Relaxed crystal structures

Al3SbI6 (Cm), relaxed in r2SCAN+rVV10:
{"group": "Cm", "cell": {"a": 18.564, "b": 4.203, "c": 10.495, "beta": 111.88}, "sites": [["Sb", "2a", 0, 0, 0], ["Al", "2a", 0.578, 0, 0.963], ["Al", "2a", 0.0038, 0, 0.2522], ["Al", "2a", 0.8595, 0, 0.8109], ["I", "2a", 0.7135, 0, 0.1426], ["I", "2a", 0.5718, 0, 0.7205], ["I", "2a", 0.1343, 0, 0.4329], ["I", "2a", 0.8446, 0, 0.5666], ["I", "2a", 0.4211, 0, 0.2878], ["I", "2a", 0.2809, 0, 0.8558]]}

Al3SbI6 (P21), relaxed in r2SCAN+rVV10:
{"group": "P2_1", "cell": {"a": 11.289, "b": 6.973, "c": 11.374, "beta": 120.18}, "sites": [["Sb", "2a", 0.0239, 0, 0.901], ["Al", "2a", 0.9773, 0.8813, 0.0944], ["Al", "2a", 0.2708, 0.8813, 0.9546], ["Al", "2a", 0.8231, 0.8822, 0.6593], ["I", "2a", 0.1644, -0.0074, 0.3387], ["I", "2a", 0.7397, -0.0081, 0.0575], ["I", "2a", 0.4482, -0.027, 0.1892], ["I", "2a", 0.5944, -0.0292, 0.6245], ["I", "2a", 0.314, -0.0195, 0.7691], ["I", "2a", 0.8752, -0.0183, 0.4802]]}

Al3SbBr6 (P21), relaxed in r2SCAN+rVV10:
{"group": "P2_1", "cell": {"a": 10.581, "b": 6.693, "c": 10.562, "beta": 119.72}, "sites": [["Sb", "2a", 0.0235, 0, 0.8944], ["Al", "2a", 0.9761, 0.8926, 0.1057], ["Al", "2a", 0.2828, 0.8637, 0.9552], ["Al", "2a", 0.8115, 0.8641, 0.6425], ["Br", "2a", 0.157, -0.0066, 0.3454], ["Br", "2a", 0.7425, -0.0072, 0.0656], ["Br", "2a", 0.4452, 0.9338, 0.189], ["Br", "2a", 0.5911, 0.9228, 0.6174], ["Br", "2a", 0.332, 0.9531, 0.7785], ["Br", "2a", 0.8631, 0.9605, 0.4687]]}

Al3SbBr6 (P21), relaxed in r2SCAN:
{"group": "P2_1", "cell": {"a": 10.899, "b": 6.785, "c": 10.877, "beta": 119.75}, "sites": [["Sb", "2a", 0.0249, 0, 0.8968], ["Al", "2a", 0.9753, 0.8896, 0.1001], ["Al", "2a", 0.2778, 0.8611, 0.9579], ["Al", "2a", 0.819, 0.8619, 0.6514], ["Br", "2a", 0.148, 0.9945, 0.333], ["Br", "2a", 0.7507, 0.9937, 0.0654], ["Br", "2a", 0.4376, 0.9207, 0.1858], ["Br", "2a", 0.6039, 0.9132, 0.6262], ["Br", "2a", 0.329, 0.9455, 0.7882], ["Br", "2a", 0.8623, 0.9508, 0.4769]]}

Ga3SbBr6 (P21), relaxed in r2SCAN+rVV10:
{"group": "P2_1", "cell": {"a": 10.573, "b": 6.719, "c": 10.554, "beta": 119.71}, "sites": [["Sb", "2a", 0.024, 0, 0.8928], ["Ga", "2a", 0.9772, 0.8888, 0.1021], ["Ga", "2a", 0.2822, 0.8683, 0.9552], ["Ga", "2a", 0.8117, 0.8691, 0.6433], ["Br", "2a", 0.1572, -0.0077, 0.3457], ["Br", "2a", 0.7418, -0.0088, 0.0645], ["Br", "2a", 0.4467, 0.9363, 0.1924], ["Br", "2a", 0.5871, 0.925, 0.6155], ["Br", "2a", 0.3351, 0.9539, 0.7775], ["Br", "2a", 0.8627, 0.9611, 0.4653]]}

Ga3SbCl6 (P21), relaxed in r2SCAN+rVV10:
{"group": "P2_1", "cell": {"a": 10.151, "b": 6.641, "c": 9.995, "beta": 119.03}, "sites": [["Sb", "2a", 0.0254, 0, 0.8821], ["Ga", "2a", 0.9779, 0.8913, 0.1045], ["Ga", "2a", 0.291, 0.8519, 0.9554], ["Ga", "2a", 0.8061, 0.8501, 0.6293], ["Cl", "2a", 0.1501, 0.9937, 0.3433], ["Cl", "2a", 0.7495, 0.9948, 0.068], ["Cl", "2a", 0.4397, 0.8991, 0.1927], ["Cl", "2a", 0.5899, 0.8875, 0.6101], ["Cl", "2a", 0.3605, 0.915, 0.7905], ["Cl", "2a", 0.8498, 0.9202, 0.4464]]}

Al3SbBr6 (P63), relaxed in r2SCAN+rVV10:
{"group": "P6_3", "cell": {"a": 18.381, "c": 6.79}, "sites": [["Sb", "6c", 0.1571, 0.0477, 0], ["Al", "6c", 0.1056, 0.1518, 0.8871], ["Al", "6c", 0.3078, 0.0952, 0.8528], ["Al", "6c", 0.4267, 0.81, 0.7946], ["Br", "6c", 0.2051, 0.2931, 0.9886], ["Br", "6c", 0.3426, -0.0019, 0.9376], ["Br", "6c", 0.3907, 0.2328, 0.9219], ["Br", "6c", 0.4677, 0.7134, 0.9312], ["Br", "6c", 0.508, 0.9295, 0.9604], ["Br", "6c", 0.4209, 0.8088, 0.4663]]}
